Relaxed crystal structures

SrVO3Cl (Pnma), relaxed in r2SCAN:
{"group": "Pnma", "cell": {"a": 10.109, "b": 5.254, "c": 6.964}, "sites": [["Sr", "4c", 0.192, 0.25, 0.0969], ["V", "4c", 0.0416, 0.25, 0.5544], ["O", "4c", 0.141, 0.25, 0.7345], ["O", "8d", 0.0995, 0.5075, 0.4045], ["Cl", "4c", 0.393, 0.25, 0.4321]]}

Li2VSiO5 (P4/nmm), relaxed in PBEsol:
{"group": "P4/nmm", "origin": 2, "cell": {"a": 6.328, "c": 4.46}, "sites": [["Li", "4e", 0, 0, 0.5], ["V", "2c", 0.25, 0.25, 0.0839], ["Si", "2a", 0.75, 0.25, 0], ["O", "8i", 0.25, 0.5428, 0.22], ["O", "2c", 0.25, 0.25, 0.7173]]}

LiPdVO4 (Imma), relaxed in r2SCAN:
{"group": "Imma", "cell": {"a": 5.592, "b": 5.634, "c": 11.252}, "sites": [["Li", "4d", 0.25, 0.25, 0.75], ["Pd", "4a", 0, 0, 0], ["V", "4e", 0, 0.25, 0.3679], ["O", "8h", 0, 0.0044, 0.2867], ["O", "8i", 0.2415, 0.25, 0.0376]]}

LiCaVO4 (Imma), relaxed in r2SCAN:
{"group": "Imma", "cell": {"a": 6.041, "b": 6.787, "c": 8.235}, "sites": [["Li", "4d", 0.25, 0.25, 0.75], ["Ca", "4a", 0, 0, 0], ["V", "4e", 0, 0.25, 0.3977], ["O", "8h", 0, 0.0449, 0.2804], ["O", "8i", 0.2602, 0.25, -0.0183]]}

LiBeVO4 (I212121), relaxed in r2SCAN:
{"group": "I2_12_12_1", "cell": {"a": 6.581, "b": 6.318, "c": 6.622}, "sites": [["Be", "4a", 0.8606, 0, 0.25], ["Li", "4b", 0.25, 0.1476, 0], ["V", "4c", 0, 0.25, 0.5932], ["O", "8d", 0.2899, 0.7128, 0.2433], ["O", "8d", 0.4918, 0.9768, 0.9499]]}

LiCaVO4 (Imma), relaxed in r2SCAN:
{"group": "Imma", "cell": {"a": 6.01, "b": 6.56, "c": 8.921}, "sites": [["Li", "4e", 0, 0.25, 0.6582], ["Ca", "4a", 0, 0, 0], ["V", "4e", 0, 0.25, 0.3692], ["O", "8h", 0, 0.0346, 0.264], ["O", "8i", 0.2756, 0.25, 0.0069]]}

LiCaVO4 (I212121), relaxed in r2SCAN:
{"group": "I2_12_12_1", "cell": {"a": 5.949, "b": 7.333, "c": 7.778}, "sites": [["Ca", "4a", 0.9255, 0, 0.25], ["Li", "4b", 0.25, 0.1016, 0], ["V", "4c", 0, 0.25, 0.6662], ["O", "8d", 0.2533, 0.7736, 0.285], ["O", "8d", 0.5168, 0.9396, 0.0424]]}

LiAgVO4 (I212121), relaxed in r2SCAN:
{"group": "I2_12_12_1", "cell": {"a": 5.949, "b": 6.192, "c": 8.772}, "sites": [["Ag", "4a", 0.9976, 0, 0.25], ["Li", "4b", 0.25, 0.2189, 0], ["V", "4c", 0, 0.25, 0.6464], ["O", "8d", 0.2518, 0.7507, 0.2631], ["O", "8d", 0.4968, 0.9715, 0.0382]]}

LiAgVO4 (Imma), relaxed in r2SCAN:
{"group": "Imma", "cell": {"a": 5.73, "b": 6.289, "c": 9.657}, "sites": [["Li", "4e", 0, 0.25, 0.6546], ["Ag", "4a", 0, 0, 0], ["V", "4e", 0, 0.25, 0.3739], ["O", "8h", 0, 0.033, 0.277], ["O", "8i", 0.2603, 0.25, 0.0058]]}

LiHgVO4 (I212121), relaxed in r2SCAN:
{"group": "I2_12_12_1", "cell": {"a": 6.594, "b": 7.407, "c": 7.418}, "sites": [["Hg", "4a", 0.9216, 0, 0.25], ["Li", "4b", 0.25, 0.1007, 0], ["V", "4c", 0, 0.25, 0.6536], ["O", "8d", 0.2858, 0.757, 0.2825], ["O", "8d", 0.4948, 0.9421, 0.0208]]}

KLiV2O6 (C2/c), relaxed in r2SCAN:
{"group": "C2/c", "cell": {"a": 10.372, "b": 9.79, "c": 5.693, "beta": 106.68}, "sites": [["Li", "4e", 0, 0.9365, 0.25], ["K", "4e", 0, 0.3003, 0.25], ["V", "8f", 0.2792, 0.0869, 0.2012], ["O", "8f", 0.1127, 0.0786, 0.119], ["O", "8f", 0.3334, 0.2425, 0.272], ["O", "8f", 0.3469, 0.0147, -0.0287]]}

LiCaVO4 (Cmcm), relaxed in r2SCAN:
{"group": "Cmcm", "cell": {"a": 5.996, "b": 9.018, "c": 6.596}, "sites": [["Ca", "4a", 0, 0, 0], ["V", "4c", 0, 0.362, 0.25], ["Li", "4c", 0, 0.6558, 0.25], ["O", "8f", 0, 0.2584, 0.036], ["O", "8g", 0.2268, 0.4818, 0.25]]}

LiCaVO4 (I-4), relaxed in r2SCAN:
{"group": "I-4", "cell": {"a": 5.199, "c": 6.344}, "sites": [["V", "2a", 0, 0, 0], ["Ca", "2b", 0, 0, 0.5], ["Li", "2c", 0, 0.5, 0.25], ["O", "8g", 0.1769, 0.2038, 0.1546]]}

LiCaVO4 (Ima2), relaxed in r2SCAN:
{"group": "Ima2", "cell": {"a": 5.899, "b": 8.02, "c": 7.184}, "sites": [["Li", "4a", 0, 0, 0], ["Ca", "4b", 0.25, 0.2087, 0.3759], ["V", "4b", 0.25, 0.6692, 0.139], ["O", "4b", 0.25, 0.5299, 0.3231], ["O", "4b", 0.25, 0.5621, 0.9415], ["O", "8c", 0.0011, 0.7129, 0.627]]}

LiHgVO4 (Cmcm), relaxed in r2SCAN:
{"group": "Cmcm", "cell": {"a": 6.551, "b": 8.57, "c": 6.53}, "sites": [["Hg", "4a", 0, 0, 0], ["V", "4c", 0, 0.353, 0.25], ["Li", "4c", 0, 0.6586, 0.25], ["O", "8f", 0, 0.2438, 0.0238], ["O", "8g", 0.1999, 0.4775, 0.25]]}

LiHgVO4 (Imma), relaxed in r2SCAN:
{"group": "Imma", "cell": {"a": 6.773, "b": 6.479, "c": 8.496}, "sites": [["Li", "4e", 0, 0.25, 0.6547], ["Hg", "4a", 0, 0, 0], ["V", "4e", 0, 0.25, 0.3497], ["O", "8h", 0, 0.0167, 0.2415], ["O", "8i", 0.3084, 0.25, 0.0255]]}

LiHgVO4 (Ima2), relaxed in r2SCAN:
{"group": "Ima2", "cell": {"a": 5.974, "b": 8.221, "c": 7.017}, "sites": [["Li", "4a", 0, 0, 0], ["Hg", "4b", 0.25, 0.203, 0.3828], ["V", "4b", 0.25, 0.6754, 0.1424], ["O", "4b", 0.25, 0.5457, 0.33], ["O", "4b", 0.25, 0.5669, 0.9429], ["O", "8c", -0.0022, 0.7104, 0.6304]]}
